Relaxed crystal structures

CuAsF5 (P21/m), relaxed in r2SCAN+rVV10:
{"group": "P2_1/m", "cell": {"a": 4.824, "b": 6.557, "c": 6.099, "beta": 103.07}, "sites": [["Cu", "2e", 0.0223, 0.25, 0.3218], ["As", "2e", 0.348, 0.25, 0.8099], ["F", "2e", 0.1174, 0.25, 0.042], ["F", "2e", 0.4042, 0.25, 0.501], ["F", "2e", 0.9768, 0.25, 0.6315], ["F", "4f", 0.2866, 0.5413, 0.7829]]}

CuAsF5 (P21), relaxed in r2SCAN+rVV10:
{"group": "P2_1", "cell": {"a": 8.492, "b": 4.305, "c": 5.279, "beta": 102.6}, "sites": [["Cu", "2a", 0.0001, 0, 0.7429], ["As", "2a", 0.3653, 0.991, 0.2029], ["F", "2a", 0.0878, 0.1912, 0.0716], ["F", "2a", 0.0906, 0.3101, 0.5741], ["F", "2a", 0.2781, 0.7841, 0.9228], ["F", "2a", 0.2681, 0.762, 0.3946], ["F", "2a", 0.533, 0.7376, 0.2625]]}

CuAsF5 (C2/c), relaxed in r2SCAN+rVV10:
{"group": "C2/c", "cell": {"a": 6.682, "b": 7.729, "c": 7.193, "beta": 100.56}, "sites": [["Cu", "4a", 0, 0, 0], ["As", "4e", 0, 0.4385, 0.25], ["F", "4e", 0, 0.9343, 0.25], ["F", "8f", 0.1197, 0.2794, 0.1366], ["F", "8f", 0.2245, 0.4204, 0.4745]]}

CuAsF5 (P-1), relaxed in r2SCAN+rVV10:
{"group": "P-1", "cell": {"a": 7.185, "b": 5.171, "c": 5.712, "alpha": 75.08, "beta": 100, "gamma": 88.1}, "sites": [["Cu", "1a", 0, 0, 0], ["Cu", "1b", 0, 0, 0.5], ["As", "2i", 0.3298, 0.3999, 0.2126], ["F", "2i", 0.9744, 0.2552, 0.1851], ["F", "2i", 0.0487, 0.7582, 0.3178], ["F", "2i", 0.3185, 0.1362, 0.0698], ["F", "2i", 0.3225, 0.1851, 0.5013], ["F", "2i", 0.5781, 0.3761, 0.2665]]}

CuAsF5 (P21), relaxed in r2SCAN+rVV10:
{"group": "P2_1", "cell": {"a": 40.768, "b": 4.386, "c": 5.312, "beta": 87.02}, "sites": [["Cu", "2a", 0, 0.0059, 0.7499], ["Cu", "2a", 0.071, 0.006, 0.036], ["Cu", "2a", 0.0711, 0.5069, 0.5356], ["Cu", "2a", 0.142, 0.007, 0.3196], ["Cu", "2a", 0.1419, 0.5, 0.8264], ["As", "2a", 0.2159, 0.9878, 0.6341], ["As", "2a", 0.2705, 0.4767, 0.1155], ["As", "2a", 0.3445, 0.9671, 0.4465], ["As", "2a", 0.3987, 0.4652, 0.9361], ["As", "2a", 0.4725, 0.9633, 0.2556], ["F", "2a", 0.0182, 0.202, 0.0328], ["F", "2a", 0.0182, 0.31, 0.5328], ["F", "2a", 0.0892, 0.202, 0.3193], ["F", "2a", 0.0892, 0.3097, 0.8181], ["F", "2a", 0.0528, 0.7022, 0.2533], ["F", "2a", 0.0528, 0.8101, 0.7529], ["F", "2a", 0.1607, 0.2021, 0.6017], ["F", "2a", 0.1595, 0.3067, 0.1034], ["F", "2a", 0.1248, 0.7023, 0.5417], ["F", "2a", 0.1233, 0.8055, 0.0419], ["F", "2a", 0.1993, 0.7862, 0.3871], ["F", "2a", 0.1938, 0.7746, 0.8625], ["F", "2a", 0.249, 0.7278, 0.6406], ["F", "2a", 0.2852, 0.2484, 0.3558], ["F", "2a", 0.2902, 0.2614, -0.1167], ["F", "2a", 0.2346, 0.2586, 0.1091], ["F", "2a", 0.3331, 0.742, 0.1921], ["F", "2a", 0.3199, 0.7665, 0.6598], ["F", "2a", 0.3784, 0.7308, 0.4923], ["F", "2a", 0.4106, 0.2298, 0.1831], ["F", "2a", 0.4218, 0.2622, 0.7147], ["F", "2a", 0.3637, 0.2412, 0.8967], ["F", "2a", 0.4608, 0.7313, 1.0063], ["F", "2a", 0.4489, 0.7624, 0.4744], ["F", "2a", 0.5071, 0.7343, 0.298]]}

CuAsF5 (Cc), relaxed in r2SCAN+rVV10:
{"group": "Cc", "cell": {"a": 13.268, "b": 5.217, "c": 5.409, "beta": 100.34}, "sites": [["Cu", "4a", 0, 0.2518, 0.75], ["As", "4a", 0.2177, 0.2709, 0.2188], ["F", "4a", 0.0361, 0.5025, 0.0172], ["F", "4a", 0.9856, -0.0028, 0.4971], ["F", "4a", 0.1793, 0.1767, 0.8978], ["F", "4a", 0.3301, 0.0895, 0.2485], ["F", "4a", 0.2852, 0.5359, 0.1319]]}

AsF3 (R3m), relaxed in r2SCAN+rVV10:
{"group": "R3m", "cell": {"a": 5.444, "c": 7.495}, "sites": [["As", "3a", 0, 0, 0], ["F", "9b", 0.1545, 0.8455, 0.1264]]}

CuAsF5 (P-1), relaxed in r2SCAN+rVV10:
{"group": "P-1", "cell": {"a": 9.044, "b": 4.235, "c": 5.275, "alpha": 89.49, "beta": 86.01, "gamma": 94.22}, "sites": [["Cu", "1a", 0, 0, 0], ["Cu", "1g", 0, 0.5, 0.5], ["As", "2i", 0.3427, 1.0425, 0.2782], ["F", "2i", 0.0862, 0.2002, 0.2832], ["F", "2i", 0.0811, 0.326, 0.7825], ["F", "2i", 0.2622, 0.826, 0.037], ["F", "2i", 0.2541, 0.7886, 0.5124], ["F", "2i", 0.5006, 0.8191, 0.257]]}

CuAsF5 (P21), relaxed in r2SCAN+rVV10:
{"group": "P2_1", "cell": {"a": 5.295, "b": 4.37, "c": 16.353, "beta": 87.82}, "sites": [["Cu", "2a", 0.0784, 0, 0.0885], ["Cu", "2a", 0.4152, 0.9927, 0.9114], ["As", "2a", 0.2126, 0.5095, 0.2734], ["As", "2a", 0.3087, 0.5192, 0.5923], ["F", "2a", 0.0968, 0.7325, 0.5394], ["F", "2a", -0.0005, 0.7233, 0.218], ["F", "2a", 0.1228, 0.1917, 0.9579], ["F", "2a", 0.2135, 0.69, 0.8676], ["F", "2a", 0.1761, 0.7651, 0.3568], ["F", "2a", 0.2673, 0.7457, 0.6805], ["F", "2a", 0.2882, 0.3014, 0.1353], ["F", "2a", 0.3775, 0.8012, 0.0459], ["F", "2a", 0.5648, 0.7453, 0.5581], ["F", "2a", 0.5292, 0.2186, 0.7661]]}
